Relaxed crystal structures

TlLaSiS4 (P21/m), relaxed in r2SCAN+rVV10:
{"group": "P2_1/m", "cell": {"a": 6.568, "b": 6.548, "c": 8.636, "beta": 107.78}, "sites": [["Tl", "2e", 0.2291, 0.25, 0.4317], ["La", "2e", 0.2634, 0.25, 0.9463], ["Si", "2e", 0.7074, 0.25, 0.8088], ["S", "2e", 0.8883, 0.25, 0.0611], ["S", "2e", 0.9009, 0.25, 0.6555], ["S", "4f", 0.5029, 0.0038, 0.2309]]}

TlScS2 (P63/mmc), relaxed in r2SCAN+rVV10:
{"group": "P6_3/mmc", "cell": {"a": 3.761, "c": 14.885}, "sites": [["Sc", "2a", 0, 0, 0], ["Tl", "2d", "1/3", "2/3", 0.75], ["S", "4f", "1/3", "2/3", 0.0953]]}

TlPt2S3 (P-3m1), relaxed in r2SCAN+rVV10:
{"group": "P-3m1", "cell": {"a": 7.116, "c": 5.823}, "sites": [["Pt", "1a", 0, 0, 0], ["Pt", "3e", 0.5, 0, 0], ["Tl", "2d", "1/3", "2/3", 0.6226], ["S", "6i", 0.1694, 0.8306, 0.2023]]}

TlLuS2 (R-3m), relaxed in r2SCAN+rVV10:
{"group": "R-3m", "cell": {"a": 3.898, "c": 22.419}, "sites": [["Tl", "3a", 0, 0, 0], ["Lu", "3b", 0, 0, 0.5], ["S", "6c", 0, 0, 0.232]]}

TlLuMg3S5 (P21/m), relaxed in r2SCAN+rVV10:
{"group": "P2_1/m", "cell": {"a": 6.497, "b": 3.764, "c": 16.779, "beta": 97.7}, "sites": [["Tl", "2e", 0.2419, 0.25, -0.0089], ["Lu", "2e", 0.6565, 0.25, 0.2221], ["Mg", "2e", 0.156, 0.75, 0.22], ["Mg", "2e", 0.0573, 0.25, 0.4117], ["Mg", "2e", 0.5475, 0.75, 0.4101], ["S", "2e", 0.9682, 0.25, 0.1424], ["S", "2e", 0.4577, 0.75, 0.1388], ["S", "2e", 0.3525, 0.25, 0.3218], ["S", "2e", 0.8565, 0.75, 0.3236], ["S", "2e", 0.7499, 0.25, 0.4994]]}

TlLaHf2S6 (Pmc21), relaxed in r2SCAN+rVV10:
{"group": "Pmc2_1", "cell": {"a": 9.853, "b": 6.73, "c": 6.999}, "sites": [["Tl", "2a", 0, 0.7654, 0.03], ["La", "2b", 0.5, 0.7352, 0.8972], ["Hf", "4c", 0.2462, 0.2465, -0.0221], ["S", "2a", 0, 0.3177, 0.9775], ["S", "2b", 0.5, 0.1576, -0.0036], ["S", "4c", 0.3106, 0.5524, 0.179], ["S", "4c", 0.2304, 0.9335, 0.7913]]}

TlLaThS4 (I212121), relaxed in r2SCAN+rVV10:
{"group": "I2_12_12_1", "cell": {"a": 8.725, "b": 8.699, "c": 8.879}, "sites": [["Tl", "4a", 0.3815, 0, 0.25], ["La", "4b", 0.25, 0.3553, 0], ["Th", "4c", 0, 0.25, 0.3885], ["S", "8d", 0.0582, 0.0747, 0.0886], ["S", "8d", 0.3069, 0.3298, 0.3328]]}

TlLuMg3S5 (P2/m), relaxed in r2SCAN+rVV10:
{"group": "P2/m", "cell": {"a": 6.499, "b": 3.766, "c": 16.751, "beta": 97.57}, "sites": [["Tl", "1a", 0, 0, 0], ["Tl", "1e", 0.5, 0.5, 0], ["Lu", "2m", 0.409, 0, 0.222], ["Mg", "2n", 0.9049, 0.5, 0.2192], ["Mg", "2m", 0.8063, 0, 0.4112], ["Mg", "2n", 0.2997, 0.5, 0.4104], ["S", "2m", 0.7183, 0, 0.1413], ["S", "2n", 0.2094, 0.5, 0.139], ["S", "2m", 0.1037, 0, 0.3217], ["S", "2n", 0.6076, 0.5, 0.3233], ["S", "1g", 0.5, 0, 0.5], ["S", "1f", 0, 0.5, 0.5]]}

TlLuMg3S5 (Pmm2), relaxed in r2SCAN+rVV10:
{"group": "Pmm2", "cell": {"a": 3.754, "b": 16.699, "c": 6.478}, "sites": [["Tl", "1a", 0, 0, 0], ["Tl", "1c", 0.5, 0, 0.5098], ["Lu", "2g", 0, 0.2209, 0.3386], ["Mg", "2h", 0.5, 0.2184, 0.8365], ["Mg", "2g", 0, 0.4088, 0.6721], ["Mg", "2h", 0.5, 0.4083, 0.1658], ["S", "2g", 0, 0.1406, 0.6761], ["S", "2h", 0.5, 0.1381, 0.1675], ["S", "2g", 0, 0.3205, 1], ["S", "2h", 0.5, 0.3219, 0.5034], ["S", "1b", 0, 0.5, 0.3363], ["S", "1d", 0.5, 0.5, 0.8351]]}

Tl2MgSc4S8 (P2/m), relaxed in r2SCAN+rVV10:
{"group": "P2/m", "cell": {"a": 6.445, "b": 3.728, "c": 13.654, "beta": 99.82}, "sites": [["Tl", "1a", 0, 0, 0], ["Tl", "1e", 0.5, 0.5, 0], ["Mg", "1g", 0.5, 0, 0.5], ["Sc", "2m", 0.7727, 0, 0.2816], ["Sc", "2n", 0.2632, 0.5, 0.2747], ["S", "2m", 0.4013, 0, 0.1708], ["S", "2n", 0.8899, 0.5, 0.1731], ["S", "2m", 0.1448, 0, 0.3819], ["S", "2n", 0.6308, 0.5, 0.3885]]}

TlMgScS3 (P2/m), relaxed in r2SCAN+rVV10:
{"group": "P2/m", "cell": {"a": 6.484, "b": 3.751, "c": 10.464, "beta": 90.09}, "sites": [["Tl", "1a", 0, 0, 0], ["Tl", "1e", 0.5, 0.5, 0], ["Sc", "2m", 0.336, 0, 0.3454], ["Mg", "2n", 0.8342, 0.5, 0.3462], ["S", "2m", 0.6633, 0, 0.2227], ["S", "2n", 0.1707, 0.5, 0.2215], ["S", "1c", 0, 0, 0.5], ["S", "1h", 0.5, 0.5, 0.5]]}

TlLaHf2S6 (Pmn21), relaxed in r2SCAN+rVV10:
{"group": "Pmn2_1", "cell": {"a": 9.713, "b": 7.063, "c": 6.728}, "sites": [["Tl", "2a", 0, 0.801, 0.01], ["La", "2a", 0, 0.3424, 0.472], ["Hf", "4b", 0.2521, 0.7596, 0.4952], ["S", "2a", 0, 0.7375, 0.5687], ["S", "2a", 0, 0.2336, 0.8831], ["S", "4b", 0.3043, 0.9362, 0.8111], ["S", "4b", 0.2111, 0.5391, 0.2023]]}

TlLuMg3S5 (P2/m), relaxed in r2SCAN+rVV10:
{"group": "P2/m", "cell": {"a": 6.501, "b": 3.76, "c": 33.211, "beta": 93.64}, "sites": [["Lu", "1a", 0, 0, 0], ["Lu", "1e", 0.5, 0.5, 0], ["S", "2m", 0.3479, 0, 0.0459], ["S", "2n", 0.8489, 0.5, 0.0459], ["Tl", "2m", 0.7052, 0, 0.1134], ["Tl", "2n", 0.2023, 0.5, 0.1175], ["S", "2m", 0.0576, 0, 0.1864], ["S", "2n", 0.5658, 0.5, 0.185], ["Lu", "2m", 0.4083, 0, 0.2267], ["Mg", "2n", 0.9095, 0.5, 0.2255], ["S", "2m", 0.7636, 0, 0.2767], ["S", "2n", 0.2604, 0.5, 0.2775], ["Mg", "2m", 0.105, 0, 0.3217], ["Mg", "2n", 0.6129, 0.5, 0.321], ["S", "2m", 0.4566, 0, 0.3659], ["S", "2n", 0.9568, 0.5, 0.3662], ["Mg", "2m", 0.8035, 0, 0.4108], ["Mg", "2n", 0.3055, 0.5, 0.4106], ["S", "2m", 0.1523, 0, 0.4553], ["S", "2n", 0.6522, 0.5, 0.4554], ["Mg", "1g", 0.5, 0, 0.5], ["Mg", "1f", 0, 0.5, 0.5]]}

TlLuMg3S5 (R3m), relaxed in r2SCAN+rVV10:
{"group": "R3m", "cell": {"a": 3.957, "c": 51.887}, "sites": [["Tl", "3a", 0, 0, 0], ["Lu", "3a", 0, 0, 0.4046], ["Mg", "3a", 0, 0, 0.1455], ["Mg", "3a", 0, 0, 0.5417], ["Mg", "3a", 0, 0, 0.2712], ["S", "3a", 0, 0, 0.7101], ["S", "3a", 0, 0, 0.0984], ["S", "3a", 0, 0, 0.4946], ["S", "3a", 0, 0, 0.2241], ["S", "3a", 0, 0, 0.6218]]}
